Relaxed point defects in LuScO3 (P63cm)

Each is one defect in a periodic cell, named by the atoms that it adds and removes. Nearby atoms may have rearranged, and its site needn't be the most stable one. Unless it was free, the lattice is the bulk crystal's, which may come from another functional.

Lu in place of one O atom (Lu19O53Sc18, charge +3), loosely relaxed in r2SCAN:
90
Lattice="9.1236 5.2675 0 0 10.535 0 0 0 12.0857" pbc="T T T"
Lu 3.063 5.267 0.059
Lu 3.081 1.781 0.236
Lu 3.08 8.754 0.23
Lu 0.037 3.508 0.521
Lu 0.039 7.028 0.52
Lu 6.12 7.005 0.47
Lu 6.122 14.064 0.469
O 1.888 10.533 0.938
O 5.108 8.934 1.193
O 5.109 12.135 1.193
O 2.211 3.551 1.301
O 4.938 5.266 1.255
O 8.253 6.836 1.282
O 2.213 6.987 1.3
O 7.952 10.535 1.286
O 8.256 14.234 1.282
Sc 1.636 10.535 2.791
O 0.066 3.487 3.034
O 0.07 7.044 3.034
O 6.063 7.037 3.005
O 6.065 14.029 3.006
Sc 5.159 8.806 3.157
O 2.988 9.067 3.188
O 2.99 12.001 3.185
Sc 5.159 12.263 3.157
Sc 2.072 3.428 3.343
Sc 5.043 5.268 3.282
Sc 2.073 7.108 3.342
Sc 8.065 7.06 3.332
Sc 8.228 10.536 3.309
Sc 8.067 14.011 3.332
O 3.004 5.264 3.636
O 6.2 10.531 3.621
O 8.972 5.267 3.695
Lu 3.574 10.534 4.765
O 5.246 5.268 5.299
O 7.999 7.216 5.346
O 4.814 8.771 5.274
O 4.815 12.299 5.27
O 8.001 13.852 5.346
O 1.96 3.362 5.382
O 1.961 7.173 5.382
O 8.327 10.535 5.363
Lu 3.03 5.267 6.016
Lu 9.079 5.269 6.04
Lu 6.253 10.536 6.096
Lu 6.086 3.53 6.501
Lu 6.086 7.005 6.504
Lu 0 3.52 6.56
Lu 0 7.015 6.559
Lu 2.961 1.969 6.795
Lu 2.965 8.568 6.793
O 4.036 10.537 7.138
O 0.892 1.594 7.314
O 4.015 3.733 7.325
O 1.216 5.268 7.332
O 7.236 5.265 7.26
O 4.01 6.8 7.327
O 0.896 8.943 7.311
O 6.974 8.915 7.292
O 6.974 12.157 7.293
O 9.116 8.794 9.041
O 9.116 12.28 9.038
O 3.053 1.802 9.087
O 6.11 7.02 9.056
O 3.054 8.736 9.087
O 6.11 14.051 9.061
Sc 7.098 5.267 9.312
Sc 4.084 10.535 9.255
Sc 0.983 1.773 9.353
Sc 4.099 3.564 9.373
Sc 1.019 5.268 9.381
Sc 4.099 6.969 9.373
Sc 0.982 8.764 9.35
Sc 7.108 8.766 9.362
Sc 7.109 12.303 9.362
O 6.097 10.536 9.626
O 3.043 5.268 9.729
O 9.116 5.27 9.671
O 3.942 10.536 11.242
O 1.071 1.959 11.334
O 6.907 5.268 11.344
O 1.07 8.576 11.33
O 4.201 3.405 11.363
O 0.883 5.268 11.439
O 4.203 7.129 11.363
O 7.215 8.632 11.387
O 7.217 12.438 11.388
Lu 9.059 5.267 11.978
Lu 6.134 10.535 12.05

Lu in place of one O atom (Lu19O53Sc18, charge +5), loosely relaxed in r2SCAN:
90
Lattice="9.1236 5.2675 0 0 10.535 0 0 0 12.0857" pbc="T T T"
Lu 3.072 1.799 0.13
Lu 3.057 5.267 0.075
Lu 3.073 8.736 0.128
Lu 0.021 3.507 0.511
Lu 0.022 7.028 0.513
Lu 6.136 6.997 0.476
Lu 6.135 14.072 0.474
O 1.954 10.534 0.888
O 5.056 8.929 1.204
O 5.055 12.142 1.202
O 2.2 3.502 1.3
O 4.937 5.266 1.26
O 8.303 6.817 1.297
O 2.202 7.034 1.3
O 7.884 10.535 1.3
O 8.304 14.254 1.298
Sc 1.748 10.534 2.735
O 6.113 7.019 2.985
O 6.115 14.047 2.986
O 0.016 3.532 3.054
O 0.016 7 3.054
Sc 5.087 8.694 3.129
Sc 5.086 12.374 3.129
Sc 2.027 3.465 3.325
Sc 5.058 5.267 3.275
Sc 8.126 7.031 3.333
Sc 2.027 7.07 3.325
Sc 8.092 10.535 3.291
Sc 8.127 14.039 3.334
O 2.958 9.057 3.366
O 2.958 12.01 3.363
O 3.003 5.266 3.614
O 5.912 10.534 3.69
O 0.052 10.535 3.799
Lu 3.809 10.535 4.869
O 5.251 5.267 5.287
O 7.984 7.196 5.347
O 4.849 8.711 5.341
O 8.297 10.534 5.346
O 4.848 12.358 5.339
O 7.985 13.873 5.35
O 1.962 3.372 5.371
O 1.963 7.163 5.371
Lu 3.032 5.268 5.985
Lu 8.951 5.269 6.115
Lu 6.358 10.536 6.168
Lu 6.074 3.529 6.507
Lu 6.076 7.008 6.505
Lu 0.017 3.503 6.553
Lu 0.018 7.029 6.552
Lu 3.01 2.105 6.792
Lu 3.009 8.429 6.792
O 3.725 10.535 6.998
O 0.963 1.554 7.225
O 0.962 8.982 7.224
O 1.206 5.267 7.311
O 7.202 5.268 7.283
O 6.998 8.9 7.306
O 6.998 12.17 7.306
O 4.029 3.81 7.356
O 4.03 6.724 7.358
O 0.009 3.502 8.999
O 0.009 7.036 8.998
O 3.083 1.831 9.075
O 6.125 7.026 9.071
O 3.084 8.707 9.076
O 6.126 14.047 9.074
Sc 4.063 10.535 9.232
Sc 0.994 1.758 9.309
Sc 0.995 8.776 9.308
Sc 4.121 3.593 9.396
Sc 1.017 5.268 9.374
Sc 7.091 5.268 9.35
Sc 4.121 6.941 9.397
Sc 7.122 8.761 9.379
Sc 7.122 12.309 9.38
O 9.117 5.269 9.628
O 6.076 10.537 9.557
O 3.022 5.268 9.755
O 3.945 10.535 11.179
O 1.056 1.967 11.288
O 1.055 8.568 11.287
O 4.222 3.439 11.375
O 0.86 5.268 11.447
O 6.932 5.268 11.37
O 4.224 7.095 11.376
O 7.2 8.647 11.403
O 7.202 12.424 11.404
Lu 9.088 5.267 11.96
Lu 6.103 10.535 12.048

Lu in place of one O atom (Lu19O53Sc18, charge -1, atomic moments summing to 1.4 μB), loosely relaxed in r2SCAN:
90
Lattice="9.1236 5.2675 0 0 10.535 0 0 0 12.0857" pbc="T T T"
Lu 3.068 1.772 0.481
Lu 0.013 3.532 0.485
Lu 6.071 3.51 0.471
Lu 0.01 6.997 0.485
Lu 6.079 7.033 0.491
Lu 3.079 8.773 0.509
O 2.13 3.657 1.203
O 4.902 5.26 1.191
O 2.116 6.888 1.203
O 5.198 8.955 1.219
O 7.911 10.524 1.207
O 5.174 12.136 1.221
O 8.222 6.852 1.302
O 1.842 10.537 1.311
O 8.221 14.217 1.306
Lu 0.016 10.527 2.267
O 6.03 3.53 2.938
O 0.065 3.582 2.922
O 0.023 6.887 2.926
O 6.009 6.98 2.917
O 3.153 8.699 2.933
O 3.087 1.811 2.951
Sc 2.032 3.511 3.291
Sc 5.056 5.262 3.282
Sc 2.002 7.065 3.295
Sc 5.159 8.795 3.296
Sc 8.047 10.484 3.288
Sc 5.071 12.321 3.297
Sc 7.875 7.431 3.499
Sc 2.484 10.493 3.53
Sc 7.923 13.638 3.525
O 3.024 5.284 3.619
O 6.017 10.59 3.666
O 1.932 3.356 5.323
O 5.233 5.263 5.32
O 1.928 7.173 5.334
O 4.953 8.601 5.324
O 8.288 10.541 5.327
O 4.955 12.48 5.338
O 8.002 7.191 5.424
O 2.234 10.535 5.446
O 7.993 13.865 5.441
Lu 0.001 0.003 6.006
Lu 3.028 5.267 5.999
Lu 6.067 10.537 6.019
Lu 6.043 7.024 6.545
Lu 3.054 1.772 6.57
Lu 6.039 3.508 6.57
Lu 3.052 8.746 6.562
Lu 9.109 8.802 6.557
Lu 9.121 12.256 6.573
O 0.93 1.628 7.27
O 3.939 3.693 7.301
O 1.206 5.261 7.295
O 7.255 5.265 7.254
O 3.949 6.846 7.31
O 0.92 8.916 7.261
O 6.957 8.945 7.288
O 4.257 10.507 7.295
O 6.985 12.118 7.311
O 6.049 3.512 9.035
O 0.009 6.993 9.035
O 6.082 7.008 9.026
O 3.026 8.771 9.026
O 9.024 8.8 9
O 3.102 12.22 9.003
Sc 1.087 1.89 9.271
Sc 3.952 3.522 9.342
Sc 1.067 5.183 9.341
Sc 7.064 5.251 9.252
Sc 1.013 8.738 9.259
Sc 7.059 8.784 9.332
Sc 4.071 10.509 9.337
Sc 7.101 12.307 9.344
Sc 4.069 7.046 9.357
O 0.012 0.016 9.523
O 3.086 5.354 9.746
O 6.091 10.557 9.727
O 1.089 1.868 11.336
O 6.979 5.272 11.318
O 1.09 8.673 11.321
O 4.156 3.337 11.367
O 0.822 5.263 11.375
O 4.181 7.232 11.384
O 7.215 8.581 11.363
O 3.839 10.533 11.374
O 7.219 12.494 11.372
Lu 0.014 10.541 11.643
Lu 3.049 5.279 12.08
Lu 6.087 10.538 12.066

Lu in place of one O atom (Lu19O53Sc18, charge +2, atomic moments summing to 0.6 μB), loosely relaxed in r2SCAN:
90
Lattice="9.1236 5.2675 0 0 10.535 0 0 0 12.0857" pbc="T T T"
Lu 3.061 5.271 0.05
Lu 3.083 1.78 0.281
Lu 3.082 8.757 0.287
Lu 0.046 3.514 0.527
Lu 6.122 3.538 0.475
Lu 0.039 7.029 0.538
Lu 6.135 7.008 0.481
O 1.888 10.538 0.957
O 4.93 5.271 1.232
O 5.123 8.926 1.194
O 5.133 12.143 1.181
O 2.203 3.563 1.296
O 8.297 6.839 1.268
O 2.193 6.968 1.277
O 7.943 10.538 1.276
O 8.254 14.236 1.27
Sc 1.623 10.571 2.828
O 6.169 7.01 2.947
O 0.052 3.523 3.026
O 6.062 3.534 2.989
O 0.07 7.039 3.029
Sc 5.18 12.305 3.146
Sc 5.101 8.666 3.168
O 2.967 9.116 3.188
O 3.051 12.024 3.156
Sc 2.06 3.414 3.349
Sc 4.998 5.343 3.274
Sc 2.152 7.106 3.339
Sc 8.109 7.065 3.325
Sc 8.18 10.554 3.304
Sc 8.063 14 3.325
O 6.123 10.514 3.644
O 2.964 5.201 3.65
O 8.956 5.249 3.702
Lu 3.628 10.535 4.752
O 5.238 5.273 5.302
O 7.997 7.219 5.347
O 4.823 8.761 5.302
O 4.835 12.319 5.272
O 7.994 13.844 5.347
O 1.939 3.351 5.394
O 1.958 7.165 5.391
O 8.318 10.532 5.361
Lu 3.023 5.259 6.005
Lu 9.074 5.267 6.029
Lu 6.263 10.536 6.11
Lu 6.075 3.529 6.49
Lu 0.001 7.015 6.547
Lu 6.077 7.002 6.503
Lu 9.117 8.785 6.558
Lu 2.951 1.952 6.775
Lu 2.966 8.564 6.78
O 4.052 10.537 7.135
O 0.882 1.589 7.319
O 4.002 3.723 7.324
O 1.208 5.265 7.332
O 7.229 5.263 7.262
O 4.002 6.793 7.332
O 0.892 8.945 7.309
O 6.975 8.911 7.298
O 6.976 12.16 7.299
O 9.113 8.793 9.042
O 9.116 12.283 9.039
O 3.049 1.793 9.071
O 6.108 7.018 9.06
O 3.054 8.742 9.071
O 6.103 14.052 9.061
Sc 7.099 5.265 9.311
Sc 4.08 10.534 9.264
Sc 0.986 1.771 9.358
Sc 4.092 3.556 9.373
Sc 1.016 5.269 9.379
Sc 4.096 6.978 9.38
Sc 0.989 8.765 9.354
Sc 7.105 8.766 9.364
Sc 7.106 12.303 9.365
O 6.094 10.535 9.632
O 3.043 5.27 9.728
O 9.12 5.269 9.671
O 1.09 1.963 11.333
O 6.917 5.272 11.344
O 1.082 8.58 11.335
O 3.933 10.535 11.252
O 4.197 3.393 11.361
O 0.873 5.268 11.429
O 4.205 7.147 11.366
O 7.224 8.628 11.385
O 7.219 12.443 11.382
Lu 9.074 5.266 11.981
Lu 6.132 10.53 12.056

Lu in place of one O atom (Lu19O53Sc18, charge +4, atomic moments summing to 0.5 μB), loosely relaxed in r2SCAN:
90
Lattice="9.1236 5.2675 0 0 10.535 0 0 0 12.0857" pbc="T T T"
Lu 3.05 5.268 0.058
Lu 3.066 1.785 0.217
Lu 3.066 8.749 0.215
Lu 0.022 3.511 0.512
Lu 6.128 3.539 0.46
Lu 0.024 7.023 0.512
Lu 6.128 6.997 0.46
O 1.914 10.534 0.986
O 5.097 8.926 1.189
O 5.096 12.144 1.189
O 2.193 3.542 1.299
O 4.927 5.266 1.25
O 8.26 6.843 1.276
O 2.194 6.995 1.298
O 7.9 10.535 1.291
O 8.261 14.227 1.277
Sc 1.757 10.534 2.86
O 0.029 3.524 3.04
O 6.096 3.521 2.987
O 0.028 7.007 3.04
O 6.095 7.011 2.986
Sc 5.121 8.72 3.13
Sc 5.118 12.349 3.13
Sc 2.044 3.458 3.329
Sc 5.05 5.267 3.273
Sc 8.101 7.045 3.318
Sc 2.043 7.079 3.328
O 3.029 9.013 3.261
Sc 8.118 10.533 3.293
O 3.028 12.055 3.26
Sc 8.102 14.026 3.318
O 3.004 5.267 3.629
O 9.068 5.268 3.708
O 5.981 10.535 3.665
Lu 3.757 10.535 4.889
O 5.246 5.268 5.291
O 7.997 7.199 5.338
O 4.842 8.709 5.312
O 8.297 10.534 5.347
O 4.843 12.36 5.31
O 7.998 13.87 5.339
O 1.954 3.37 5.374
O 1.955 7.165 5.373
Lu 3.031 5.268 6.003
Lu 9.046 5.268 6.056
Lu 6.32 10.538 6.146
Lu 6.081 3.534 6.497
Lu 6.082 7.003 6.497
Lu 0.009 3.506 6.551
Lu 0.01 7.03 6.55
Lu 2.979 2.038 6.78
Lu 2.979 8.494 6.782
O 3.912 10.534 7.069
O 0.925 1.581 7.28
O 4.014 3.768 7.341
O 1.202 5.267 7.316
O 7.242 5.267 7.257
O 4.013 6.764 7.343
O 6.992 8.906 7.297
O 0.925 8.955 7.279
O 6.993 12.166 7.298
O 0.001 3.515 9.026
O 0 7.023 9.026
O 3.067 1.817 9.07
O 6.117 7.021 9.057
O 3.068 8.721 9.071
O 6.117 14.052 9.06
Sc 0.989 1.765 9.34
Sc 7.105 5.268 9.32
Sc 0.99 8.769 9.338
Sc 4.063 10.535 9.253
Sc 4.11 3.575 9.389
Sc 1.018 5.268 9.375
Sc 4.11 6.958 9.39
Sc 7.115 8.761 9.37
Sc 7.114 12.309 9.371
O 6.077 10.536 9.584
O 0 0.001 9.662
O 3.033 5.268 9.741
O 3.924 10.535 11.22
O 1.07 1.955 11.323
O 6.924 5.268 11.347
O 1.069 8.58 11.321
O 4.198 3.412 11.371
O 0.861 5.267 11.436
O 4.2 7.123 11.371
O 7.205 8.644 11.385
O 7.205 12.427 11.387
Lu 9.081 5.267 11.996
Lu 6.112 10.534 12.042

Sc in place of one O atom (Lu18O53Sc19, charge +1), loosely relaxed in r2SCAN:
90
Lattice="9.1236 5.2675 0 0 10.535 0 0 0 12.0857" pbc="T T T"
Lu 3.055 5.273 0.042
Lu 3.082 8.776 0.317
Lu 3.077 12.304 0.309
Lu 0.041 3.523 0.539
Lu 6.113 3.54 0.47
Lu 0.043 7.038 0.538
Lu 6.123 7.015 0.475
O 1.886 10.541 1.051
O 4.919 5.28 1.212
O 8.26 6.859 1.241
O 5.134 8.932 1.195
O 5.14 12.151 1.177
O 2.2 3.565 1.292
O 2.197 6.974 1.275
O 7.939 10.554 1.264
O 8.235 14.224 1.255
O 0.023 3.555 3.011
O 6.053 3.566 2.962
O 0.097 7.045 3.016
O 6.163 6.996 2.96
Sc 1.683 10.59 2.982
Sc 5.123 8.677 3.185
O 3.143 12.011 3.227
Sc 5.199 12.328 3.156
Sc 2.047 3.385 3.348
Sc 5.002 5.332 3.264
Sc 2.149 7.106 3.339
Sc 8.143 7.061 3.302
O 3.046 9.09 3.254
Sc 8.148 10.585 3.305
Sc 8.055 13.983 3.316
O 2.968 5.209 3.646
O 8.951 5.215 3.701
O 6.089 10.472 3.653
Sc 3.747 10.535 4.717
O 5.233 5.258 5.304
O 7.993 7.209 5.341
O 4.837 8.759 5.311
O 4.864 12.293 5.3
O 1.923 3.364 5.396
O 1.933 7.157 5.386
O 8.305 10.537 5.369
O 7.98 13.84 5.351
Lu 3.016 5.259 5.998
Lu 9.075 5.261 6.01
Lu 6.235 10.53 6.117
Lu 6.062 3.513 6.486
Lu 6.07 7.002 6.477
Lu 9.116 8.779 6.549
Lu 9.122 12.284 6.547
Lu 2.939 1.891 6.706
Lu 2.958 8.62 6.708
O 4.084 10.529 7.159
O 0.873 1.581 7.315
O 3.985 3.692 7.302
O 1.196 5.265 7.336
O 7.225 5.261 7.259
O 3.991 6.821 7.309
O 0.886 8.949 7.306
O 6.978 8.9 7.305
O 6.982 12.155 7.312
O 3.038 1.78 9.048
O 3.043 8.751 9.046
O 6.089 3.516 9.065
O 6.095 7.017 9.067
O 9.113 8.79 9.05
O 9.119 12.289 9.051
Sc 7.091 5.265 9.314
Sc 4.073 10.533 9.259
Sc 0.984 1.767 9.354
Sc 4.074 3.545 9.35
Sc 1.01 5.269 9.377
Sc 4.08 6.987 9.356
Sc 0.99 8.772 9.351
Sc 7.103 8.761 9.366
Sc 7.105 12.309 9.369
O 6.094 10.536 9.632
O 3.039 5.27 9.709
O 9.114 5.27 9.679
O 1.097 1.956 11.336
O 4.175 3.387 11.344
O 6.919 5.274 11.342
O 4.182 7.161 11.347
O 1.097 8.597 11.336
O 3.917 10.537 11.253
O 0.873 5.272 11.425
O 7.22 8.64 11.379
O 7.219 12.445 11.376
Lu 9.092 5.269 12.018
Lu 6.125 10.538 12.059

Sc in place of one O atom (Lu18O53Sc19, charge +3, atomic moments summing to 1.3 μB), loosely relaxed in r2SCAN:
90
Lattice="9.1236 5.2675 0 0 10.535 0 0 0 12.0857" pbc="T T T"
Lu 3.048 5.269 0.041
Lu 3.066 1.778 0.23
Lu 3.068 8.756 0.241
Lu 0.017 3.507 0.516
Lu 6.112 3.53 0.475
Lu 0.017 7.027 0.513
Lu 6.115 6.999 0.467
O 1.916 10.538 1.036
O 4.911 5.268 1.242
O 5.098 8.921 1.207
O 5.084 12.141 1.206
O 2.185 3.545 1.293
O 8.252 6.847 1.268
O 2.181 6.984 1.287
O 7.898 10.533 1.291
O 8.256 14.223 1.272
Sc 1.796 10.52 2.935
O 0.017 3.528 3.032
O 6.095 3.527 2.971
O 0.016 7.003 3.031
O 6.102 6.989 2.979
Sc 5.105 8.703 3.18
Sc 5.088 12.348 3.183
Sc 2.038 3.459 3.329
Sc 5.05 5.261 3.273
Sc 8.102 7.038 3.311
Sc 2.038 7.067 3.325
O 3.036 8.969 3.274
Sc 8.089 10.536 3.302
O 3.009 12.069 3.308
Sc 8.093 14.026 3.314
O 3.004 5.266 3.624
O 9.079 5.263 3.718
O 5.942 10.519 3.693
Sc 3.883 10.555 4.822
O 5.243 5.265 5.291
O 7.999 7.204 5.33
O 4.896 8.683 5.324
O 8.279 10.537 5.347
O 4.889 12.391 5.348
O 7.994 13.866 5.333
O 1.935 3.388 5.367
O 1.932 7.152 5.36
Lu 3.024 5.276 6.008
Lu 9.015 5.268 6.064
Lu 6.286 10.534 6.185
Lu 6.074 3.522 6.501
Lu 6.071 7.015 6.494
Lu 0.005 3.51 6.55
Lu 0.01 7.027 6.551
Lu 3.007 2.006 6.719
Lu 3.008 8.557 6.694
O 4.008 10.551 7.052
O 0.933 1.573 7.26
O 4.003 3.765 7.33
O 1.191 5.268 7.317
O 7.23 5.27 7.273
O 4.005 6.786 7.321
O 7.005 8.896 7.314
O 0.932 8.967 7.257
O 7.012 12.172 7.315
O 3.067 1.798 9.049
O 0.005 3.505 9.031
O 0.01 7.034 9.035
O 3.072 8.754 9.039
O 6.1 7.018 9.073
O 6.103 14.053 9.068
Sc 4.08 10.539 9.228
Sc 1.001 1.758 9.322
Sc 7.098 5.267 9.331
Sc 1.008 8.779 9.319
Sc 4.09 3.565 9.368
Sc 1.011 5.268 9.368
Sc 4.085 6.981 9.358
Sc 7.115 8.755 9.376
Sc 7.119 12.314 9.376
O 6.094 10.537 9.591
O 0.001 0.001 9.657
O 3.025 5.272 9.726
O 3.918 10.533 11.217
O 1.074 1.943 11.316
O 1.08 8.593 11.315
O 4.188 3.405 11.358
O 0.852 5.265 11.431
O 6.928 5.263 11.359
O 4.187 7.135 11.355
O 7.199 8.641 11.391
O 7.197 12.429 11.395
Lu 9.092 5.266 12.006
Lu 6.098 10.534 12.058

Sc in place of one O atom (Lu18O53Sc19, charge +5), loosely relaxed in r2SCAN:
90
Lattice="9.1236 5.2675 0 0 10.535 0 0 0 12.0857" pbc="T T T"
Lu 3.067 1.794 0.131
Lu 3.062 5.267 0.061
Lu 3.067 8.741 0.13
Lu 0.022 3.505 0.513
Lu 0.023 7.031 0.513
Lu 6.127 6.999 0.474
Lu 6.127 14.071 0.473
O 1.964 10.534 0.958
O 5.04 8.933 1.209
O 5.04 12.137 1.209
O 2.212 3.486 1.311
O 4.932 5.266 1.257
O 8.279 6.829 1.291
O 2.212 7.05 1.311
O 7.89 10.535 1.294
O 8.28 14.243 1.292
Sc 1.801 10.534 2.822
O 0.024 3.527 3.043
O 0.023 7.005 3.043
O 6.104 7.022 2.993
O 6.105 14.043 2.994
Sc 5.09 8.71 3.141
Sc 5.089 12.359 3.141
Sc 2.034 3.461 3.332
Sc 5.057 5.266 3.274
Sc 8.123 7.031 3.329
Sc 2.033 7.075 3.332
Sc 8.104 10.535 3.286
Sc 8.124 14.039 3.33
O 2.995 9.077 3.49
O 2.994 11.99 3.487
O 3.001 5.266 3.615
O 5.943 10.534 3.674
O 0.048 10.535 3.791
Sc 3.921 10.534 4.886
O 5.247 5.267 5.286
O 7.983 7.198 5.345
O 4.879 8.779 5.348
O 8.313 10.534 5.34
O 4.878 12.29 5.347
O 7.984 13.872 5.346
O 1.94 3.395 5.367
O 1.94 7.139 5.367
Lu 3.029 5.267 5.996
Lu 8.952 5.268 6.114
Lu 6.379 10.537 6.149
Lu 6.074 3.524 6.504
Lu 6.076 7.011 6.504
Lu 0.015 3.508 6.558
Lu 0.014 7.027 6.558
Lu 2.986 2.088 6.736
Lu 2.985 8.445 6.735
O 3.644 10.534 6.879
O 0.943 1.562 7.227
O 0.944 8.974 7.226
O 4.026 3.784 7.33
O 1.202 5.268 7.323
O 7.198 5.267 7.28
O 4.026 6.749 7.331
O 7.001 8.902 7.307
O 7.001 12.169 7.308
O 3.08 1.813 9.04
O 0.006 3.502 9.014
O 0.005 7.036 9.013
O 3.081 8.724 9.04
O 6.117 7.024 9.063
O 6.117 14.049 9.065
Sc 4.057 10.535 9.224
Sc 0.993 1.756 9.306
Sc 0.993 8.779 9.304
Sc 4.109 3.583 9.372
Sc 1.015 5.268 9.379
Sc 7.088 5.268 9.354
Sc 4.109 6.951 9.373
Sc 7.116 8.76 9.379
Sc 7.115 12.31 9.38
O 6.066 10.537 9.549
O 9.115 5.269 9.635
O 3.025 5.268 9.735
O 3.932 10.535 11.164
O 1.059 1.955 11.293
O 1.058 8.582 11.291
O 4.213 3.432 11.358
O 6.935 5.268 11.372
O 4.214 7.103 11.358
O 7.193 8.653 11.403
O 7.193 12.418 11.404
O 0.872 5.268 11.456
Lu 9.094 5.268 11.988
Lu 6.1 10.535 12.058

Sc in place of one O atom (Lu18O53Sc19, charge -1, atomic moments summing to 1.2 μB), loosely relaxed in r2SCAN:
90
Lattice="9.1236 5.2675 0 0 10.535 0 0 0 12.0857" pbc="T T T"
Lu 3.031 5.262 0.005
Lu 6.066 3.501 0.493
Lu 6.058 7.02 0.495
Lu 3.053 8.763 0.513
Lu 9.12 8.79 0.502
Lu 3.054 12.295 0.487
Lu 9.114 12.269 0.523
O 2.121 3.64 1.212
O 4.891 5.241 1.214
O 2.098 6.88 1.229
O 5.175 8.949 1.223
O 7.896 10.519 1.232
O 5.159 12.123 1.228
O 8.219 6.828 1.307
O 1.781 10.528 1.305
O 8.241 14.259 1.306
Sc 9.12 5.282 2.189
O 0.067 3.576 2.93
O 5.984 6.994 2.922
O 3.142 8.722 2.965
O 9.115 12.175 2.965
O 3.085 12.308 2.964
O 6.048 14.021 2.958
Sc 2.029 3.489 3.297
Sc 5.085 5.253 3.297
Sc 2.005 7.057 3.306
Sc 5.155 8.793 3.303
Sc 8.054 10.467 3.299
Sc 5.056 12.318 3.303
Sc 7.904 7.361 3.482
Sc 2.345 10.483 3.518
Sc 7.993 13.751 3.52
O 3.036 5.27 3.625
O 6.029 10.617 3.676
O 1.948 3.356 5.334
O 5.255 5.268 5.331
O 1.946 7.178 5.34
O 4.982 8.625 5.343
O 8.307 10.538 5.326
O 4.966 12.484 5.349
O 8.025 7.186 5.426
O 2.248 10.541 5.444
O 8.009 13.864 5.446
Lu 0 0.003 6.038
Lu 3.053 5.27 6.006
Lu 6.087 10.546 6.038
Lu 3.071 1.787 6.582
Lu 0.016 3.537 6.556
Lu 6.064 3.505 6.582
Lu 0.021 6.987 6.566
Lu 6.072 7.04 6.569
Lu 3.076 8.757 6.58
O 0.942 1.617 7.274
O 3.959 3.697 7.31
O 1.215 5.263 7.315
O 7.25 5.273 7.283
O 3.967 6.848 7.303
O 0.944 8.92 7.272
O 7.027 8.973 7.303
O 4.261 10.542 7.325
O 7.022 12.097 7.31
O 0.019 3.503 9.043
O 0.018 7.026 9.037
O 6.122 7.123 9.023
O 3.072 8.748 9.046
O 6.125 13.951 9.019
O 3.066 1.789 9.055
Sc 1.044 1.773 9.273
Sc 6.945 5.269 9.288
Sc 1.051 8.752 9.272
Sc 7.113 8.812 9.347
Sc 4.105 3.608 9.354
Sc 0.992 5.264 9.366
Sc 4.106 6.929 9.356
Sc 4.044 10.534 9.357
Sc 7.115 12.263 9.35
O 9.099 5.262 9.532
O 6.061 10.542 9.743
O 2.939 5.271 9.758
O 1.076 1.865 11.332
O 1.081 8.65 11.327
O 4.156 3.335 11.381
O 0.777 5.266 11.4
O 6.964 5.261 11.354
O 4.149 7.188 11.396
O 7.213 8.58 11.377
O 3.814 10.525 11.386
O 7.217 12.481 11.388
Lu 9.119 15.789 11.657
Lu 6.079 10.532 12.078

Sc in place of one O atom (Lu18O53Sc19, charge +2, atomic moments summing to 2.1 μB), loosely relaxed in r2SCAN:
90
Lattice="9.1236 5.2675 0 0 10.535 0 0 0 12.0857" pbc="T T T"
Lu 3.047 5.268 0.039
Lu 3.073 1.775 0.264
Lu 3.075 8.76 0.265
Lu 0.02 3.51 0.519
Lu 6.114 3.53 0.481
Lu 0.021 7.027 0.519
Lu 6.116 7.007 0.483
O 1.916 10.534 1.026
O 4.908 5.267 1.239
O 5.104 8.927 1.208
O 5.102 12.144 1.207
O 2.178 3.563 1.283
O 8.265 6.843 1.268
O 2.178 6.974 1.282
O 7.909 10.535 1.285
O 8.262 14.228 1.269
Sc 1.761 10.536 2.938
O 0.02 3.522 3.028
O 6.102 3.536 2.963
O 0.02 7.01 3.026
O 6.106 6.994 2.961
Sc 5.096 8.721 3.205
Sc 5.094 12.354 3.202
Sc 2.048 3.463 3.329
Sc 5.05 5.27 3.277
Sc 8.091 7.049 3.318
Sc 2.047 7.082 3.329
O 3.008 8.975 3.256
Sc 8.097 10.537 3.312
O 3.009 12.096 3.259
Sc 8.092 14.026 3.318
O 3.007 5.267 3.63
O 9.045 5.266 3.73
O 5.99 10.531 3.709
Sc 3.797 10.533 4.729
O 5.247 5.267 5.296
O 7.995 7.203 5.341
O 4.896 8.646 5.336
O 4.903 12.422 5.334
O 7.997 13.864 5.342
O 1.931 3.389 5.368
O 1.932 7.145 5.368
O 8.283 10.535 5.353
Lu 3.026 5.267 6.008
Lu 9.025 5.267 6.062
Lu 6.215 10.535 6.135
Lu 6.069 3.51 6.496
Lu 6.069 7.023 6.498
Lu 9.121 8.784 6.549
Lu 9.12 12.285 6.549
Lu 3.02 1.968 6.688
Lu 3.021 8.561 6.694
O 4.048 10.533 7.096
O 0.932 1.571 7.261
O 4.003 3.751 7.327
O 1.194 5.268 7.323
O 7.238 5.266 7.276
O 4.002 6.778 7.33
O 6.997 8.909 7.313
O 0.934 8.963 7.26
O 6.996 12.161 7.314
O 3.069 1.786 9.045
O 0.006 3.505 9.032
O 0.006 7.033 9.033
O 3.069 8.748 9.046
O 6.1 7.017 9.07
O 6.099 14.054 9.073
Sc 4.088 10.534 9.228
Sc 1.011 1.758 9.319
Sc 7.096 5.267 9.331
Sc 1.01 8.777 9.32
Sc 4.084 3.553 9.363
Sc 1.01 5.268 9.368
Sc 4.086 6.98 9.365
Sc 7.113 8.76 9.368
Sc 7.112 12.31 9.368
O 6.101 10.536 9.62
O 0.002 0.002 9.654
O 3.027 5.269 9.727
O 3.92 10.534 11.229
O 1.086 1.948 11.315
O 1.085 8.589 11.314
O 4.187 3.4 11.358
O 0.852 5.268 11.424
O 6.931 5.269 11.361
O 4.19 7.136 11.359
O 7.205 8.634 11.39
O 7.205 12.438 11.391
Lu 9.101 5.268 12.002
Lu 6.103 10.535 12.062
